Relaxed structures from a DFT study of an O vacancy holding one H in amorphous In-Ga-Zn oxide (In:Ga:Zn = 1:2:1)

They can include metastable forms and reference structures, such as a clean host or a free molecule. Learned potentials proposed many of the starting structures, and made any amorphous part.

A periodic cell (Ga36HIn18O98Zn18, charge +1), relaxed in HSE06:
171
Lattice="12.8828 0 0 0 12.8828 0 0 0 12.8828" pbc="T T T"
O 11.225 0.109 0.076
O 3.787 5.611 0.316
Zn 5.193 1.974 0.431
O 3.354 2.73 0.488
Ga 1.129 9.254 0.605
O 12.795 5.219 0.826
In 1.814 6.3 0.939
O 9.443 6.828 0.852
Ga 4.723 7.575 1.049
O 6.414 6.703 1.097
In 10.955 8.218 1.221
O 10.181 10.165 1.169
In 8.091 10.513 1.219
O 8.781 2.037 1.301
Ga 9.344 3.836 1.325
Ga 6.2 4.88 1.42
Zn 12.321 0.938 1.522
O 2.39 10.168 1.543
Ga 2.585 11.977 1.476
Ga 5.564 10.939 1.643
O 0.203 8.134 1.73
O 3.162 7.48 2.023
O 1.244 0.164 2.124
O 7.891 4.649 2.142
H 5.587 0.459 2.176
O 5.993 1.366 2.232
O 4.298 12.231 2.171
Zn 3.32 3.783 2.29
O 5.221 9.179 2.289
Zn 8.234 6.81 2.371
Ga 12.572 4.394 2.507
O 10.669 3.872 2.6
O 1.766 4.908 2.62
Ga 7.864 1.423 2.747
O 12.868 2.558 2.836
O 5.033 4.652 2.845
O 8.046 8.822 2.834
Zn 3.272 9.145 2.979
O 11.191 0.366 3.215
O 11.076 8.011 3.345
Ga 1.428 1.555 3.388
O 3.082 2.264 3.494
Ga 12.844 8.544 3.533
Ga 6.431 8.859 3.837
O 8.117 12.801 3.789
Zn 12.602 11.909 3.933
Zn 4.566 1.224 4.019
In 10.808 2.296 4.016
O 0.561 10.208 3.988
O 8.492 2.511 4.126
O 12.397 5.382 4.066
O 8.887 6.327 4.094
O 10.713 10.75 4.133
Zn 8.291 4.426 4.282
Ga 5.186 5.613 4.424
In 9.574 9.072 4.41
Ga 9.832 12.278 4.357
In 1.559 5.701 4.538
O 5.392 7.45 4.465
Zn 10.792 6.221 4.58
O 1.095 7.695 4.721
O 0.827 0.569 4.801
O 5.99 10.457 4.791
O 3.376 9.526 4.855
O 3.848 12.662 5.273
O 6.674 5.042 5.368
O 3.557 5.739 5.394
O 5.701 1.841 5.509
O 7.727 8.697 5.453
O 10.013 0.759 5.635
Ga 4.366 10.918 5.564
In 7.807 0.978 5.77
O 1.45 4.008 5.777
In 1.396 9.536 5.845
O 11.43 2.897 5.882
O 10.279 7.72 5.977
Ga 2.088 0.22 6.069
O 9.361 4.871 6.137
In 8.234 6.673 6.113
In 3.998 7.746 6.134
O 8.921 11.246 6.097
Ga 7.25 10.504 6.171
Zn 6.429 3.502 6.577
O 1.448 11.518 6.626
O 6.465 12.419 6.714
Ga 4.892 0.74 6.841
Ga 0.038 3.519 6.785
In 3.112 3.609 6.881
Ga 11.3 1.192 7.002
O 3.093 1.491 6.993
O 12.563 9.404 7.065
O 7.784 2.364 7.309
O 2.655 8.752 7.345
O 0.24 1.74 7.443
Ga 11.027 8.505 7.427
O 4.323 10.918 7.398
Ga 10.12 3.925 7.46
O 4.907 3.974 7.631
O 5.343 7.169 7.58
O 11.371 12.294 7.6
O 11.906 4.713 7.789
Ga 9.718 11.447 7.766
O 6.946 9.917 7.88
O 10.352 2.222 8.202
O 8.011 7.047 8.175
In 0.076 11.121 8.172
Ga 6.59 8.231 8.409
O 10.164 9.8 8.475
O 1.863 3.853 8.584
O 5.166 0.755 8.736
Zn 5.214 5.52 8.697
Ga 3.183 10.09 8.699
In 5.937 11.593 8.742
O 11.09 7.386 8.909
O 8.71 12.457 8.931
In 8.564 1.651 9.136
O 9.394 4.453 9.151
Ga 12.053 5.877 9.198
In 1.034 1.88 9.321
O 1.829 11.271 9.268
Ga 8.315 5.861 9.555
O 0.891 6.508 9.579
Ga 2.183 5.194 9.782
O 6.672 5.152 9.993
O 3.817 5.998 10.023
O 2.857 8.679 9.995
O 4.414 10.789 10.025
O 5.934 8.306 10.115
O 0.035 9.518 10.149
Ga 4.41 1.589 10.178
O 12.827 0.099 10.286
O 12.382 2.793 10.413
In 10.895 8.915 10.386
O 2.608 1.419 10.508
Ga 1.19 8.125 10.474
O 6.92 11.14 10.526
Zn 10.373 3.547 10.591
O 7.327 2.138 10.675
O 4.601 3.374 10.698
Ga 4.236 7.682 10.651
Zn 8.797 11.506 10.691
O 11.567 5.268 10.866
O 10.058 1.646 11.027
Ga 6.445 3.657 11.006
O 8.848 6.691 11.08
In 0.925 11.382 11.115
O 10.46 10.757 11.17
Ga 11.84 1.176 11.399
O 1.917 4.468 11.467
Ga 6.038 9.69 11.485
Zn 3.937 11.835 11.525
O 5.023 0.749 11.774
Zn 6.576 12.52 11.941
In 12.857 3.994 12.07
Ga 3.648 4.151 12.13
Ga 10.316 6.11 12.093
O 11.277 7.758 12.081
O 1.528 7.882 12.303
O 4.706 8.352 12.285
Zn 2.074 1.467 12.437
O 7.551 9.246 12.487
O 2.345 12.326 12.498
O 9.992 4.286 12.565
Zn 7.794 7.396 12.562
O 8.336 12.25 12.595
Zn 9.264 1.016 12.653
O 5.295 11.015 12.675
O 0.185 1.968 12.775
O 0.013 10.584 12.823
Ga 11.091 11.165 12.835
O 6.065 3.725 12.88

A periodic cell (Ga36HIn18O98Zn18, charge +1), relaxed in r2SCAN:
171
Lattice="12.8828 0 0 0 12.8828 0 0 0 12.8828" pbc="T T T"
O 0.159 10.561 0.029
O 11.268 0.061 0.082
O 3.737 5.681 0.247
H 6.64 0.901 0.544
O 3.405 2.649 0.59
Ga 1.355 9.23 0.644
O 12.71 5.271 0.809
O 9.418 6.897 0.817
Ga 4.634 7.269 0.806
Zn 4.979 1.311 0.895
In 1.754 6.274 0.907
O 6.421 6.695 1.072
In 8.296 10.295 1.063
In 11.108 8.092 1.235
O 10.369 10.043 1.18
Ga 9.336 3.846 1.295
O 8.881 2.037 1.401
Ga 6.2 4.808 1.442
O 2.654 10.312 1.408
Ga 2.258 12.145 1.39
Zn 12.202 1.065 1.525
Ga 4.581 10.819 1.471
O 0.357 8.131 1.761
O 3.166 7.583 1.888
O 4.016 12.556 1.892
O 7.88 4.646 2.136
O 0.96 0.138 2.261
Zn 8.197 6.859 2.304
Zn 3.313 3.718 2.364
O 5.275 9.461 2.413
Ga 12.534 4.474 2.513
O 5.888 1.862 2.615
O 10.631 4.038 2.593
O 1.763 4.932 2.602
Ga 7.681 1.578 2.751
O 12.814 2.646 2.847
O 4.939 4.815 2.81
O 8.058 9.118 2.797
O 11.105 0.519 3.178
Zn 3.589 8.725 3.28
O 11.131 8.07 3.38
Ga 1.331 1.618 3.462
Ga 0.027 8.585 3.55
O 2.997 2.278 3.619
O 8.055 0.009 3.748
Ga 6.456 9.047 3.877
Zn 12.569 11.967 3.869
Zn 4.66 1.327 3.989
In 10.698 2.418 3.978
O 8.841 6.458 4.024
O 0.585 10.272 3.967
O 10.739 10.907 4
O 12.385 5.472 4.077
O 8.489 2.613 4.16
Ga 9.79 12.409 4.233
Zn 8.278 4.528 4.256
Ga 5.159 5.727 4.405
O 5.251 7.607 4.351
In 1.554 5.725 4.545
In 9.626 9.236 4.468
Zn 10.749 6.275 4.604
O 1.227 7.76 4.703
O 0.736 0.608 4.86
O 3.393 9.608 4.939
O 5.997 10.598 4.873
O 6.658 5.176 5.345
O 3.872 12.768 5.312
O 3.551 5.804 5.421
O 7.678 8.741 5.394
O 5.706 1.959 5.645
Ga 4.368 11.016 5.635
O 9.929 0.733 5.672
In 7.79 1.137 5.754
O 1.412 4.031 5.774
In 1.397 9.634 5.85
O 11.321 2.921 5.876
O 10.261 7.804 5.973
Ga 2.049 0.318 6.097
O 9.406 4.986 6.063
In 8.207 6.76 6.087
O 9.031 11.056 6.064
In 3.967 7.797 6.228
Ga 7.26 10.637 6.231
Zn 6.442 3.624 6.597
Ga 12.838 3.555 6.734
O 1.5 11.585 6.68
O 6.585 12.502 6.761
Ga 4.859 0.811 6.863
In 3.083 3.677 6.915
Ga 11.267 1.178 6.975
O 3.044 1.557 7.063
O 12.556 9.47 7.053
O 7.97 2.632 7.272
O 0.207 1.762 7.367
Ga 9.967 3.86 7.397
Ga 11.046 8.527 7.445
O 2.628 8.83 7.401
O 4.386 10.998 7.474
O 4.905 4.062 7.626
O 5.406 7.227 7.569
O 11.38 12.287 7.572
O 11.848 4.71 7.767
Ga 9.741 11.427 7.753
O 7.01 9.995 7.945
O 10.386 2.197 8.246
O 8.057 7.1 8.169
In 0.105 11.17 8.224
Ga 6.646 8.291 8.427
O 10.173 9.794 8.524
O 1.848 3.898 8.632
O 5.167 0.805 8.717
Zn 5.234 5.574 8.714
Ga 3.227 10.138 8.734
In 6.033 11.707 8.816
O 11.154 7.38 8.9
O 8.714 12.435 8.928
In 8.572 1.654 9.144
O 9.381 4.438 9.136
Ga 12.085 5.838 9.181
In 0.973 1.911 9.253
O 1.906 11.335 9.309
Ga 8.336 5.873 9.524
O 0.915 6.46 9.662
Ga 2.247 5.149 9.91
O 6.69 5.188 9.985
O 3.835 6.069 9.998
O 2.844 8.742 10.015
Ga 4.342 1.624 10.147
O 5.979 8.336 10.132
O 0.041 9.536 10.147
O 4.527 10.722 10.11
O 12.752 0.049 10.225
O 2.523 1.48 10.448
O 12.321 2.759 10.414
In 10.887 8.882 10.4
Ga 1.187 8.12 10.47
O 7.277 2.126 10.635
O 4.56 3.416 10.6
Zn 10.346 3.504 10.581
Ga 4.245 7.745 10.616
O 6.947 11.361 10.677
Zn 8.842 11.523 10.745
O 11.552 5.231 10.846
Ga 6.41 3.655 10.967
O 8.893 6.777 11.016
O 9.992 1.583 11.121
In 0.912 11.38 11.117
O 10.493 10.738 11.22
Ga 11.81 1.138 11.386
Ga 5.982 9.809 11.443
Zn 3.91 11.908 11.475
O 2.002 4.406 11.598
O 4.836 0.709 11.667
In 12.87 3.995 12.049
Ga 10.314 6.11 12.061
O 11.369 7.697 12.07
Zn 6.592 12.714 12.168
Ga 3.87 4.043 12.262
O 1.584 7.87 12.293
O 4.668 8.415 12.276
Zn 2.087 1.598 12.357
O 7.488 9.205 12.419
O 2.245 12.436 12.428
O 9.894 4.311 12.511
Zn 7.722 7.338 12.462
O 5.338 11.08 12.742
Zn 9.286 0.894 12.816
O 0.164 1.982 12.784
O 5.859 3.954 12.757
O 8.446 12.042 12.838
Ga 11.217 11.111 12.873

A periodic cell (Ga36HIn18O98Zn18, charge +1), relaxed in HSE06:
171
Lattice="12.8828 0 0 0 12.8828 0 0 0 12.8828" pbc="T T T"
O 0.148 10.569 0.005
O 11.259 0.07 0.102
O 3.703 5.656 0.24
H 6.638 0.895 0.529
O 3.402 2.639 0.58
Ga 1.336 9.241 0.624
O 12.749 5.261 0.815
O 9.426 6.921 0.829
Ga 4.627 7.222 0.775
Zn 4.971 1.294 0.895
In 1.757 6.289 0.931
O 6.412 6.673 1.071
In 8.303 10.297 1.063
In 11.095 8.13 1.224
O 10.371 10.07 1.182
Ga 9.346 3.828 1.307
O 8.868 2.034 1.41
Ga 6.204 4.788 1.433
O 2.643 10.312 1.373
Ga 2.242 12.138 1.358
Zn 12.207 1.075 1.536
Ga 4.56 10.815 1.456
O 0.34 8.153 1.748
O 3.191 7.576 1.88
O 3.995 12.55 1.855
O 7.886 4.641 2.126
O 0.963 0.132 2.253
Zn 8.23 6.75 2.309
Zn 3.314 3.722 2.359
O 5.302 9.52 2.431
Ga 12.559 4.467 2.513
O 5.902 1.854 2.607
O 10.656 4.017 2.583
O 1.774 4.947 2.617
Ga 7.688 1.583 2.771
O 12.841 2.648 2.85
O 4.952 4.809 2.801
O 8.089 9.193 2.825
O 11.107 0.558 3.201
Zn 3.689 8.679 3.283
Ga 1.343 1.605 3.449
O 11.127 8.114 3.366
Ga 0.029 8.606 3.533
O 3.001 2.272 3.606
O 8.068 0.025 3.773
Ga 6.5 9.068 3.877
Zn 12.587 11.969 3.891
Zn 4.67 1.345 3.987
In 10.708 2.444 3.993
O 8.873 6.426 4.043
O 0.599 10.271 3.974
O 10.752 10.943 4.033
O 12.396 5.469 4.067
O 8.507 2.614 4.17
Ga 9.809 12.447 4.241
Zn 8.285 4.515 4.329
O 5.311 7.618 4.321
Ga 5.172 5.744 4.383
In 1.559 5.738 4.549
Zn 10.793 6.361 4.535
In 9.635 9.28 4.482
O 1.173 7.752 4.706
O 0.77 0.602 4.856
O 3.416 9.563 4.942
O 6.019 10.581 4.903
O 6.647 5.18 5.342
O 3.896 12.728 5.289
O 3.554 5.883 5.355
O 7.717 8.737 5.401
O 5.707 1.928 5.629
Ga 4.379 10.981 5.631
O 9.927 0.742 5.698
In 7.792 1.124 5.769
O 1.424 4.082 5.817
In 1.413 9.595 5.837
O 11.339 2.94 5.873
Ga 2.107 0.266 6.046
O 10.288 7.823 5.965
O 9.343 4.964 6.136
In 8.248 6.773 6.095
O 9.04 11.06 6.093
In 3.984 7.794 6.227
Ga 7.274 10.641 6.255
Zn 6.411 3.61 6.582
O 1.526 11.553 6.635
Ga 12.843 3.573 6.744
O 6.585 12.49 6.777
Ga 4.886 0.778 6.853
Ga 11.258 1.211 6.987
O 3.063 1.514 7.026
In 3.048 3.603 6.957
O 12.575 9.469 7.047
O 7.868 2.557 7.304
O 0.185 1.799 7.397
Ga 11.064 8.535 7.446
O 2.634 8.816 7.39
Ga 10.021 3.921 7.457
O 4.372 10.983 7.466
O 4.86 4.093 7.57
O 5.402 7.244 7.572
O 11.398 12.315 7.58
O 11.852 4.729 7.785
Ga 9.764 11.444 7.766
O 6.999 9.994 7.953
O 10.349 2.227 8.234
O 8.057 7.103 8.174
In 0.123 11.184 8.152
Ga 6.65 8.291 8.427
O 10.207 9.809 8.52
O 1.826 3.879 8.647
O 5.146 0.781 8.712
Zn 5.213 5.574 8.689
Ga 3.204 10.127 8.722
In 5.987 11.679 8.819
O 11.167 7.398 8.906
O 8.753 12.449 8.945
In 8.544 1.653 9.125
O 9.39 4.461 9.172
Ga 12.076 5.852 9.21
In 0.921 1.918 9.286
O 1.867 11.317 9.282
Ga 8.31 5.874 9.531
O 0.914 6.45 9.677
Ga 2.242 5.139 9.907
O 6.671 5.164 9.946
O 3.824 6.063 9.987
O 2.842 8.724 10.002
Ga 4.32 1.604 10.136
O 5.976 8.34 10.124
O 4.494 10.712 10.092
O 0.059 9.521 10.169
O 12.74 0.084 10.257
O 2.504 1.474 10.422
O 12.294 2.783 10.437
In 10.922 8.91 10.393
Ga 1.198 8.108 10.48
O 7.3 2.148 10.634
O 4.551 3.392 10.593
Zn 10.307 3.512 10.637
Ga 4.248 7.739 10.593
O 6.929 11.337 10.659
Zn 8.829 11.527 10.743
Ga 6.393 3.649 10.95
O 11.552 5.253 10.873
O 8.846 6.737 11.046
O 9.987 1.593 11.147
In 0.878 11.388 11.087
O 10.485 10.736 11.227
Ga 11.794 1.16 11.418
Ga 5.984 9.793 11.444
Zn 3.894 11.893 11.47
O 4.818 0.691 11.645
O 1.999 4.369 11.574
In 12.875 4.009 12.051
Ga 10.296 6.125 12.065
O 11.328 7.721 12.069
Zn 6.564 12.685 12.158
Zn 2.077 1.593 12.336
Ga 3.859 4.024 12.251
O 1.578 7.864 12.303
O 4.68 8.373 12.259
O 7.476 9.209 12.443
O 2.217 12.424 12.4
O 9.902 4.328 12.538
Zn 7.706 7.344 12.488
O 5.848 3.972 12.736
O 5.308 11.054 12.722
Zn 9.262 0.887 12.823
O 0.157 1.999 12.785
O 8.433 12.029 12.829
Ga 11.213 11.128 12.867
